Relaxed structures from a DFT study of ring-C6 adsorbed on Al/Rh-terminated RhAl(110)

They can include metastable forms and reference structures, such as a clean host or a free molecule. Learned potentials proposed many of the starting structures, and made any amorphous part.

A slab (Al32C6Rh32), relaxed in rev-vdW-DF2 with the first 32 atoms held:
70
Lattice="10.3569 0 0 -3.4523 9.7646 0 0 0 20" pbc="T T F"
Rh 0.863 1.221 6
Al 3.452 1.221 6
Rh 6.042 1.221 6
Al 8.631 1.221 6
Al 0 3.662 6
Rh 2.589 3.662 6
Al 5.178 3.662 6
Rh 7.768 3.662 6
Rh -0.863 6.103 6
Al 1.726 6.103 6
Rh 4.315 6.103 6
Al 6.905 6.103 6
Al -1.726 8.544 6
Rh 0.863 8.544 6
Al 3.452 8.544 6
Rh 6.042 8.544 6
Al 0 0 8.114
Rh 2.589 0 8.114
Al 5.178 0 8.114
Rh 7.768 0 8.114
Rh -0.863 2.441 8.114
Al 1.726 2.441 8.114
Rh 4.315 2.441 8.114
Al 6.905 2.441 8.114
Al -1.726 4.882 8.114
Rh 0.863 4.882 8.114
Al 3.452 4.882 8.114
Rh 6.042 4.882 8.114
Rh -2.589 7.324 8.114
Al 0 7.324 8.114
Rh 2.589 7.324 8.114
Al 5.179 7.324 8.114
Rh 0.866 1.225 10.23
Rh 6.027 1.222 10.167
Al 8.601 1.242 10.247
Rh 2.579 3.648 10.2
Al 5.165 3.672 10.23
Rh 7.761 3.675 10.167
Rh -0.857 6.089 10.167
Al 1.74 6.093 10.23
Rh 4.325 6.117 10.2
Al -1.697 8.523 10.247
Rh 0.878 8.542 10.167
Rh 6.039 8.54 10.229
Al 3.438 1.209 10.265
Al -0.006 3.644 10.266
Al 6.911 6.121 10.265
Al 3.467 8.556 10.266
Al 0.001 0 12.19
Rh 4.283 2.452 12.239
Rh 0.885 4.855 12.239
Rh 6.02 4.91 12.24
Rh 2.623 7.312 12.24
Rh 7.633 0.168 12.324
Rh 9.292 2.511 12.324
Rh -2.386 7.253 12.325
Rh -0.73 9.597 12.325
Al 6.798 2.517 12.444
Al 3.453 4.882 12.449
Al 0.108 7.248 12.444
Al 5.178 0 12.459
Al -1.726 4.882 12.459
Al 1.771 2.505 12.722
Al 5.134 7.261 12.718
C 8.963 0.129 13.934
C 9.772 1.273 13.934
C -2.863 8.491 13.937
C -2.054 9.636 13.937
C 0.857 1.209 13.997
C 6.052 8.556 13.993

A slab (Al32C6Rh32), relaxed in rev-vdW-DF2 with the first 32 atoms held:
70
Lattice="10.3569 0 0 -3.4523 9.7646 0 0 0 20" pbc="T T F"
Rh 0.863 1.221 6
Al 3.452 1.221 6
Rh 6.042 1.221 6
Al 8.631 1.221 6
Al 0 3.662 6
Rh 2.589 3.662 6
Al 5.178 3.662 6
Rh 7.768 3.662 6
Rh -0.863 6.103 6
Al 1.726 6.103 6
Rh 4.315 6.103 6
Al 6.905 6.103 6
Al -1.726 8.544 6
Rh 0.863 8.544 6
Al 3.452 8.544 6
Rh 6.042 8.544 6
Al 0 0 8.114
Rh 2.589 0 8.114
Al 5.178 0 8.114
Rh 7.768 0 8.114
Rh -0.863 2.441 8.114
Al 1.726 2.441 8.114
Rh 4.315 2.441 8.114
Al 6.905 2.441 8.114
Al -1.726 4.882 8.114
Rh 0.863 4.882 8.114
Al 3.452 4.882 8.114
Rh 6.042 4.882 8.114
Rh -2.589 7.324 8.114
Al 0 7.324 8.114
Rh 2.589 7.324 8.114
Al 5.179 7.324 8.114
Al 3.465 1.239 10.231
Rh 6.016 1.234 10.204
Al 8.632 1.236 10.199
Rh 2.611 3.642 10.204
Al -0.014 3.655 10.199
Al 5.18 3.664 10.236
Rh 7.73 3.688 10.163
Rh -0.884 6.122 10.204
Al 1.741 6.109 10.199
Rh 4.353 6.077 10.163
Al 6.903 6.101 10.236
Al -1.739 8.526 10.231
Al 3.451 8.528 10.198
Rh 6.067 8.53 10.204
Rh 0.879 1.21 10.272
Rh 0.847 8.555 10.272
Rh 7.768 0 12.162
Rh 9.349 2.544 12.191
Rh 0.863 4.882 12.162
Rh 2.735 7.22 12.192
Rh 2.59 0 12.281
Rh 6.042 4.883 12.253
Rh 4.26 2.363 12.382
Al 6.824 2.42 12.429
Al 3.459 4.8 12.429
Al -1.733 4.965 12.429
Al 5.259 7.345 12.429
Rh -2.534 7.401 12.382
Al 10.114 0.154 12.606
Al 1.499 2.619 12.607
Al 0.224 7.145 12.602
Al 1.969 9.612 12.602
C 1.153 0.118 14.006
C 3.431 1.188 13.963
C 1.999 1.315 14.006
C -0.27 8.448 14.005
C -1.703 8.575 13.963
C 0.577 9.644 14.005
